Relaxed structures: R-3m HgIn(10-14) on R-3m MoB2(01-12)

2 cells of HgIn(10-14) on 2 of MoB2(01-12), with [20-2-1] along [2-1-10]; the film is strained by −0.6% and −2.1% in the plane and +2.4% along its normal. The learned potential PET-MAD placed the film on the substrate, for up to three pairs of terminations. DFT then relaxed up to 6 Å on each side of the interface, with the rest of the substrate held and the rest of the film rigid, and the same atoms of each slab alone.

The interface (40 B, 12 Hg, 12 In and 20 Mo atoms), relaxed in r2SCAN+rVV10:
84
Lattice="6.0189 0 0 0 7.1818 0 0 0 38.4" pbc="T T F"
Mo 1.502 2.584 6.521
Mo 4.511 2.584 6.521
B -0.001 4.209 6.777
B 3.009 4.209 6.777
B 1.502 0.439 7.243
B 4.512 0.439 7.243
B 3.007 1.176 7.504
B 6.017 1.176 7.504
B 1.504 4.58 7.461
B 4.513 4.58 7.461
Mo 0.001 6.177 8.142
Mo 3.01 6.177 8.142
Mo 3.008 3.131 8.888
Mo 6.018 3.131 8.888
B 1.504 4.821 9.304
B 4.513 4.821 9.304
B 0 0.981 9.442
B 3.009 0.981 9.442
B 1.503 1.801 10.099
B 4.512 1.801 10.099
B 0 5.077 10.156
B 3.009 5.077 10.156
Mo 1.505 6.81 10.618
Mo 4.515 6.81 10.618
Mo 1.505 3.754 11.397
Mo 4.514 3.754 11.397
B 1.505 1.607 11.932
B 4.514 1.607 11.932
B 0 5.476 11.863
B 3.01 5.476 11.863
B 0 2.422 12.624
B 3.01 2.422 12.624
B 1.505 5.735 12.694
B 4.514 5.735 12.694
Mo 0 0.275 13.16
Mo 3.01 0.275 13.16
Mo 3.011 4.401 13.931
Mo 6.018 4.399 13.932
B 0.004 2.24 14.448
B 3.006 2.239 14.449
B 1.505 6.143 14.393
B 4.514 6.142 14.393
B 4.515 3.046 15.1
B 1.505 3.051 15.114
B 3.01 6.405 15.248
B 6.018 6.406 15.247
Mo 1.505 0.916 15.683
Mo 4.514 0.913 15.678
Mo 1.505 5.072 16.415
Mo 4.516 5.059 16.451
B 4.515 2.833 16.939
B 1.506 2.879 16.983
B 0.003 6.696 17.054
B 3.006 6.695 17.055
B 3.015 3.637 17.426
B 6.016 3.633 17.423
B 1.505 7.003 17.78
B 4.514 7.039 17.756
Mo 0.004 1.535 18.101
Mo 3.01 1.536 18.098
In 4.525 3.809 19.535
Hg 1.516 3.22 20.061
Hg 1.49 0.006 20.189
In 4.494 0.259 20.284
In 1.88 5.214 22.22
Hg 4.899 5.223 22.165
In 1.389 1.727 22.621
Hg 4.384 1.977 22.567
Hg 2.715 7.036 24.573
In 5.685 7.034 24.622
Hg 2.688 3.61 24.66
In 5.707 3.653 24.684
Hg 0.19 1.777 27.016
In 3.2 1.777 27.016
Hg 0.19 5.368 27.016
In 3.2 5.368 27.016
In 0.956 3.575 29.312
In 0.956 7.165 29.312
Hg 3.901 3.571 29.415
Hg 3.901 7.162 29.415
In 5.46 1.776 31.554
In 5.46 5.367 31.554
Hg 2.446 1.793 31.973
Hg 2.446 5.384 31.973

The slab of R-3m MoB2(01-12) alone (40 B and 20 Mo atoms), relaxed in r2SCAN+rVV10:
60
Lattice="6.0189 0 0 0 7.1818 0 0 0 25.6" pbc="T T F"
Mo 1.502 2.584 7.045
Mo 4.511 2.584 7.045
B -0.001 4.209 7.301
B 3.009 4.209 7.301
B 1.502 0.439 7.768
B 4.512 0.439 7.768
B 3.007 1.176 8.028
B 6.017 1.176 8.028
B 1.504 4.58 7.985
B 4.513 4.58 7.985
Mo 0.001 6.177 8.666
Mo 3.01 6.177 8.666
Mo 3.008 3.131 9.412
Mo 6.018 3.131 9.412
B 1.504 4.821 9.828
B 4.513 4.821 9.828
B 0 0.981 9.966
B 3.009 0.981 9.966
B 1.503 1.801 10.623
B 4.512 1.801 10.623
B 0 5.077 10.681
B 3.009 5.077 10.681
Mo 1.505 6.81 11.142
Mo 4.515 6.81 11.142
Mo 1.505 3.754 11.921
Mo 4.514 3.754 11.921
B 0 5.476 12.387
B 3.01 5.476 12.387
B 1.505 1.607 12.456
B 4.514 1.607 12.456
B 0 2.422 13.149
B 3.01 2.422 13.149
B 1.505 5.735 13.218
B 4.514 5.735 13.218
Mo 0 0.275 13.684
Mo 3.01 0.275 13.684
Mo 0 4.401 14.464
Mo 3.009 4.401 14.464
B 1.505 6.151 14.929
B 4.514 6.151 14.929
B 0 2.236 14.979
B 3.01 2.236 14.979
B 1.505 3.046 15.632
B 4.514 3.046 15.632
B 0 6.412 15.785
B 3.01 6.412 15.785
Mo 1.505 0.923 16.209
Mo 4.514 0.923 16.209
Mo 1.505 5.058 16.936
Mo 4.514 5.058 16.936
B 1.505 2.881 17.59
B 4.514 2.881 17.59
B 0 6.61 17.704
B 3.01 6.61 17.704
B 0 3.622 17.841
B 3.01 3.622 17.841
B 1.505 6.986 18.356
B 4.514 6.986 18.356
Mo 0 1.471 18.525
Mo 3.01 1.471 18.525

The strained slab of R-3m HgIn(10-14) alone (12 Hg and 12 In atoms), relaxed in r2SCAN+rVV10:
24
Lattice="6.0189 0 0 0 7.1818 0 0 0 25.6" pbc="T T F"
Hg 0.116 0.044 6.6
Hg 0.121 3.591 6.605
In 3.132 0.02 7.043
In 3.137 3.6 7.047
Hg 4.818 1.814 9.196
Hg 4.914 5.407 9.183
In 1.867 5.401 9.35
In 1.771 1.808 9.363
Hg 2.737 0.017 11.602
In 5.729 0.018 11.637
Hg 2.71 3.605 11.606
In 5.7 3.605 11.64
Hg 0.281 1.811 13.969
In 3.29 1.811 13.969
Hg 0.281 5.402 13.969
In 3.29 5.402 13.969
In 1.047 0.018 16.266
In 1.047 3.608 16.266
Hg 3.992 0.014 16.368
Hg 3.992 3.605 16.368
In 5.551 1.81 18.507
In 5.551 5.401 18.507
Hg 2.536 1.827 18.926
Hg 2.536 5.418 18.926
